Relaxed structures from a DFT study of CH3C(CH2)OH adsorbed on Ru/Si-terminated CsCl-type RuSi(110)

They can include metastable forms and reference structures, such as a clean host or a free molecule. Learned potentials proposed many of the starting structures, and made any amorphous part.

A slab (C3H6ORu32Si32), relaxed in rev-vdW-DF2 with the first 32 atoms held:
74
Lattice="10.1525 0 0 -3.3842 9.5719 0 0 0 22.5" pbc="T T F"
Ru 0.846 1.196 6
Si 3.384 1.196 6
Ru 5.922 1.196 6
Si 8.46 1.196 6
Si 0 3.59 6
Ru 2.538 3.59 6
Si 5.076 3.59 6
Ru 7.614 3.59 6
Ru -0.846 5.982 6
Si 1.692 5.982 6
Ru 4.23 5.982 6
Si 6.768 5.982 6
Si -1.692 8.375 6
Ru 0.846 8.375 6
Si 3.384 8.375 6
Ru 5.922 8.375 6
Si 0 0 8.072
Ru 2.538 0 8.072
Si 5.076 0 8.072
Ru 7.614 0 8.072
Ru -0.846 2.393 8.072
Si 1.692 2.393 8.072
Ru 4.23 2.393 8.072
Si 6.768 2.393 8.072
Si -1.692 4.786 8.072
Ru 0.846 4.786 8.072
Si 3.384 4.786 8.072
Ru 5.922 4.786 8.072
Ru -2.538 7.179 8.072
Si 0 7.179 8.072
Ru 2.538 7.179 8.072
Si 5.076 7.179 8.072
Ru 0.844 1.197 10.081
Ru 5.932 1.197 10.091
Ru 2.535 3.597 10.091
Ru 7.572 3.62 10.126
Ru -0.846 5.975 10.092
Ru 4.268 5.957 10.123
Ru 0.846 8.374 10.081
Ru 5.919 8.371 10.092
Si 3.38 1.191 10.164
Si 8.464 1.192 10.181
Si 0.004 3.588 10.184
Si 5.073 3.586 10.215
Si 1.685 5.983 10.18
Si 6.771 5.988 10.216
Si -1.689 8.38 10.172
Si 3.381 8.382 10.182
Ru 2.542 0.008 12.115
Ru 4.213 2.36 12.118
Ru 9.3 2.394 12.115
Ru 0.847 4.787 12.136
Ru -2.509 7.207 12.124
Ru 2.537 7.18 12.114
Ru 4.239 9.569 12.134
Si 6.756 2.363 12.226
Si -1.671 4.791 12.214
Si 3.364 4.773 12.213
Si 5.083 7.199 12.216
Si 0.011 0.018 12.291
Si 1.68 2.386 12.296
Ru 5.917 4.798 12.279
Si 0.018 7.197 12.291
Si 1.692 9.561 12.3
C 6.292 4.693 14.6
H 6.713 3.697 14.747
H 4.423 3.086 14.829
H 6.987 5.519 14.761
H 3.509 6.458 14.991
C 4.992 4.909 15.055
O 4.114 3.919 15.26
H 5.178 7.033 15.31
C 4.461 6.226 15.498
H 4.248 6.168 16.578

A slab (C3H6ORu32Si32), relaxed in rev-vdW-DF2 with the first 32 atoms held:
74
Lattice="10.1525 0 0 -3.3842 9.5719 0 0 0 22.5" pbc="T T F"
Ru 0.846 1.196 6
Si 3.384 1.196 6
Ru 5.922 1.196 6
Si 8.46 1.196 6
Si 0 3.59 6
Ru 2.538 3.59 6
Si 5.076 3.59 6
Ru 7.614 3.59 6
Ru -0.846 5.982 6
Si 1.692 5.982 6
Ru 4.23 5.982 6
Si 6.768 5.982 6
Si -1.692 8.375 6
Ru 0.846 8.375 6
Si 3.384 8.375 6
Ru 5.922 8.375 6
Si 0 0 8.072
Ru 2.538 0 8.072
Si 5.076 0 8.072
Ru 7.614 0 8.072
Ru -0.846 2.393 8.072
Si 1.692 2.393 8.072
Ru 4.23 2.393 8.072
Si 6.768 2.393 8.072
Si -1.692 4.786 8.072
Ru 0.846 4.786 8.072
Si 3.384 4.786 8.072
Ru 5.922 4.786 8.072
Ru -2.538 7.179 8.072
Si 0 7.179 8.072
Ru 2.538 7.179 8.072
Si 5.076 7.179 8.072
Ru 0.836 1.196 10.091
Ru 5.925 1.196 10.081
Ru 2.538 3.591 10.08
Ru 7.618 3.595 10.092
Ru -0.884 6.008 10.124
Ru 4.229 5.99 10.092
Ru 5.965 8.345 10.126
Ru 0.848 8.368 10.091
Si 3.388 1.202 10.164
Si 8.457 1.202 10.181
Si 0.003 3.583 10.182
Si 5.073 3.585 10.172
Si 1.699 5.982 10.181
Si 6.767 5.977 10.216
Si -1.689 8.379 10.213
Si 3.379 8.378 10.184
Ru 2.554 0.033 12.117
Ru 7.622 0 12.115
Ru 4.227 2.385 12.114
Ru 9.298 2.397 12.135
Ru 0.849 4.782 12.114
Ru 5.892 4.759 12.123
Ru 2.535 7.18 12.136
Si 0.013 0.032 12.229
Si 8.454 4.766 12.221
Si 0.018 7.188 12.211
Si 5.053 7.175 12.21
Si 5.091 0.01 12.294
Si 1.692 2.402 12.299
Si 6.758 2.376 12.291
Si 3.366 4.768 12.291
Ru -2.532 7.166 12.281
C 7.198 7.238 14.591
H 6.592 6.344 14.748
H 6.673 8.184 14.736
H -1.266 9.032 14.829
H 0.001 5.772 15.011
C -1.64 7.159 15.046
H -1.604 5.026 15.298
O -0.871 8.236 15.256
C -0.979 5.904 15.498
H -0.796 5.982 16.583

A slab (C3H6ORu32Si32), relaxed in rev-vdW-DF2 with the first 32 atoms held:
74
Lattice="10.1525 0 0 -3.3842 9.5719 0 0 0 22.5" pbc="T T F"
Ru 0.846 1.196 6
Si 3.384 1.196 6
Ru 5.922 1.196 6
Si 8.46 1.196 6
Si 0 3.59 6
Ru 2.538 3.59 6
Si 5.076 3.59 6
Ru 7.614 3.59 6
Ru -0.846 5.982 6
Si 1.692 5.982 6
Ru 4.23 5.982 6
Si 6.768 5.982 6
Si -1.692 8.375 6
Ru 0.846 8.375 6
Si 3.384 8.375 6
Ru 5.922 8.375 6
Si 0 0 8.072
Ru 2.538 0 8.072
Si 5.076 0 8.072
Ru 7.614 0 8.072
Ru -0.846 2.393 8.072
Si 1.692 2.393 8.072
Ru 4.23 2.393 8.072
Si 6.768 2.393 8.072
Si -1.692 4.786 8.072
Ru 0.846 4.786 8.072
Si 3.384 4.786 8.072
Ru 5.922 4.786 8.072
Ru -2.538 7.179 8.072
Si 0 7.179 8.072
Ru 2.538 7.179 8.072
Si 5.076 7.179 8.072
Ru 0.855 1.197 10.092
Ru 5.921 1.197 10.079
Ru 2.494 3.619 10.13
Ru 7.618 3.596 10.094
Ru -0.805 5.952 10.127
Ru 4.226 5.975 10.093
Ru 0.842 8.373 10.093
Ru 5.921 8.375 10.079
Si 3.388 1.192 10.183
Si 8.459 1.194 10.168
Si -0.004 3.589 10.219
Si 5.085 3.588 10.183
Si 1.699 5.988 10.212
Si 6.76 5.982 10.179
Si -1.697 8.385 10.181
Si 3.388 8.379 10.173
Ru 7.617 0.006 12.115
Ru 4.23 2.394 12.113
Ru 9.294 2.359 12.122
Ru 5.925 4.787 12.135
Ru 2.562 7.209 12.125
Ru 7.607 7.179 12.108
Ru -0.841 9.57 12.14
Si 1.695 2.371 12.213
Si 3.409 4.792 12.221
Si 8.443 4.771 12.227
Si -0.01 7.198 12.184
Si 5.088 0.021 12.285
Si 6.757 2.388 12.293
Ru 0.841 4.796 12.305
Si 5.089 7.195 12.289
Si 6.764 9.551 12.293
C 1.11 4.336 14.567
H 2.149 4.041 14.724
H 0.361 3.573 14.784
C 0.762 5.651 14.865
H -0.902 7.045 14.947
O 1.776 6.538 15.046
H -1.354 5.331 15.109
H 1.425 7.451 15.073
C -0.585 6.072 15.357
H -0.525 6.17 16.455

A slab (C3H6ORu32Si32), relaxed in rev-vdW-DF2 with the first 32 atoms held:
74
Lattice="10.1525 0 0 -3.3842 9.5719 0 0 0 22.5" pbc="T T F"
Ru 0.846 1.196 6
Si 3.384 1.196 6
Ru 5.922 1.196 6
Si 8.46 1.196 6
Si 0 3.59 6
Ru 2.538 3.59 6
Si 5.076 3.59 6
Ru 7.614 3.59 6
Ru -0.846 5.982 6
Si 1.692 5.982 6
Ru 4.23 5.982 6
Si 6.768 5.982 6
Si -1.692 8.375 6
Ru 0.846 8.375 6
Si 3.384 8.375 6
Ru 5.922 8.375 6
Si 0 0 8.072
Ru 2.538 0 8.072
Si 5.076 0 8.072
Ru 7.614 0 8.072
Ru -0.846 2.393 8.072
Si 1.692 2.393 8.072
Ru 4.23 2.393 8.072
Si 6.768 2.393 8.072
Si -1.692 4.786 8.072
Ru 0.846 4.786 8.072
Si 3.384 4.786 8.072
Ru 5.922 4.786 8.072
Ru -2.538 7.179 8.072
Si 0 7.179 8.072
Ru 2.538 7.179 8.072
Si 5.076 7.179 8.072
Ru 0.845 1.199 10.081
Ru 5.931 1.198 10.092
Ru 2.543 3.595 10.093
Ru 7.571 3.62 10.127
Ru -0.844 5.973 10.092
Ru 4.268 5.956 10.124
Ru 0.847 8.376 10.08
Ru 5.915 8.376 10.091
Si 3.382 1.192 10.171
Si 8.465 1.192 10.183
Si 0.007 3.588 10.182
Si 5.072 3.587 10.217
Si 1.686 5.983 10.182
Si 6.771 5.988 10.212
Si -1.688 8.381 10.165
Si 3.381 8.382 10.181
Ru -0.849 2.401 12.114
Ru 4.216 2.355 12.122
Ru 0.854 4.78 12.135
Ru -2.512 7.205 12.116
Ru 2.531 7.181 12.113
Ru -0.851 9.569 12.114
Ru 4.234 9.568 12.137
Si 6.773 2.369 12.208
Si -1.666 4.807 12.231
Si 3.368 4.774 12.225
Si 5.076 7.197 12.208
Si 0.006 0.02 12.292
Si 1.68 2.379 12.291
Ru 5.907 4.789 12.283
Si 0.008 7.183 12.297
Si 1.683 9.55 12.291
C 6.103 4.376 14.583
H 5.376 3.579 14.745
H 7.146 4.084 14.724
H 7.464 6.427 14.817
C 5.723 5.639 15.033
H 4.002 6.93 15.042
O 6.597 6.635 15.238
H 3.638 5.191 15.28
C 4.354 5.991 15.5
H 4.395 6.154 16.59

A slab (C3H6ORu32Si32), relaxed in rev-vdW-DF2 with the first 32 atoms held:
74
Lattice="10.1525 0 0 -3.3842 9.5719 0 0 0 22.5" pbc="T T F"
Ru 0.846 1.196 6
Si 3.384 1.196 6
Ru 5.922 1.196 6
Si 8.46 1.196 6
Si 0 3.59 6
Ru 2.538 3.59 6
Si 5.076 3.59 6
Ru 7.614 3.59 6
Ru -0.846 5.982 6
Si 1.692 5.982 6
Ru 4.23 5.982 6
Si 6.768 5.982 6
Si -1.692 8.375 6
Ru 0.846 8.375 6
Si 3.384 8.375 6
Ru 5.922 8.375 6
Si 0 0 8.072
Ru 2.538 0 8.072
Si 5.076 0 8.072
Ru 7.614 0 8.072
Ru -0.846 2.393 8.072
Si 1.692 2.393 8.072
Ru 4.23 2.393 8.072
Si 6.768 2.393 8.072
Si -1.692 4.786 8.072
Ru 0.846 4.786 8.072
Si 3.384 4.786 8.072
Ru 5.922 4.786 8.072
Ru -2.538 7.179 8.072
Si 0 7.179 8.072
Ru 2.538 7.179 8.072
Si 5.076 7.179 8.072
Ru 0.843 1.197 10.081
Ru 5.932 1.197 10.092
Ru 2.535 3.596 10.091
Ru 7.571 3.62 10.126
Ru -0.845 5.974 10.092
Ru 4.268 5.956 10.124
Ru 0.846 8.374 10.08
Ru 5.919 8.369 10.093
Si 3.38 1.19 10.164
Si 8.464 1.191 10.181
Si 0.005 3.587 10.184
Si 5.073 3.585 10.213
Si 1.685 5.983 10.181
Si 6.769 5.987 10.217
Si -1.689 8.379 10.171
Si 3.381 8.381 10.182
Ru 2.54 0.007 12.114
Ru 4.214 2.359 12.116
Ru 9.298 2.393 12.115
Ru 0.85 4.784 12.136
Ru -2.507 7.205 12.123
Ru 2.534 7.183 12.114
Ru 4.239 9.567 12.135
Si 6.756 2.361 12.23
Si -1.668 4.79 12.21
Si 3.366 4.778 12.209
Si 5.082 7.198 12.223
Si 0.01 0.016 12.291
Si 1.676 2.382 12.293
Ru 5.915 4.799 12.282
Si 0.018 7.196 12.291
Si 1.692 9.563 12.299
C 6.351 4.735 14.588
H 6.921 3.813 14.73
H 6.916 5.655 14.749
H 4.753 2.861 14.821
C 5.034 4.75 15.041
H 3.328 6.058 15.017
O 4.317 3.637 15.248
H 4.897 6.878 15.3
C 4.316 5.97 15.5
H 4.141 5.879 16.585
